Relaxed crystal structures

KHS3 (P21), relaxed in r2SCAN+rVV10:
{"group": "P2_1", "cell": {"a": 5.013, "b": 7.533, "c": 6.134, "beta": 107.28}, "sites": [["K", "2a", 0.0321, 0, 0.3031], ["H", "2a", 0.2565, 0.0894, 0.8777], ["S", "2a", 0.0794, 0.4143, 0.2176], ["S", "2a", 0.3693, 0.6107, 0.3478], ["S", "2a", 0.4788, 0.2126, 0.9081]]}

KZrS2F (P21/m), relaxed in r2SCAN+rVV10:
{"group": "P2_1/m", "cell": {"a": 7.498, "b": 3.733, "c": 8.532, "beta": 108.03}, "sites": [["K", "2e", 0.2011, 0.25, 0.2991], ["Zr", "2e", 0.3259, 0.25, 0.8184], ["S", "2e", 0.6559, 0.25, 0.3728], ["S", "2e", 0.6863, 0.25, 0.9674], ["F", "2e", 0.0459, 0.25, 0.7539]]}

C4N4S3 (P21/m), relaxed in r2SCAN+rVV10:
{"group": "P2_1/m", "cell": {"a": 3.767, "b": 15.98, "c": 5.293, "beta": 95.94}, "sites": [["C", "4f", 0.0751, 0.1738, 0.0186], ["C", "4f", 0.2757, 0.2051, 0.2442], ["N", "4f", 0.0532, 0.0919, 0.0045], ["N", "4f", 0.4058, 0.145, 0.3992], ["S", "2e", 0.8895, 0.25, 0.8069], ["S", "4f", 0.2766, 0.0566, 0.2665]]}

KZrS2F (Pnma), relaxed in r2SCAN+rVV10:
{"group": "Pnma", "cell": {"a": 18.169, "b": 5.179, "c": 5.067}, "sites": [["K", "4c", 0.1735, 0.75, 0.4797], ["Zr", "4c", 0.0757, 0.25, -0.0397], ["S", "4c", 0.0824, 0.25, 0.4903], ["S", "4c", 0.0671, 0.75, -0.0068], ["F", "4c", 0.1862, 0.25, 0.0051]]}
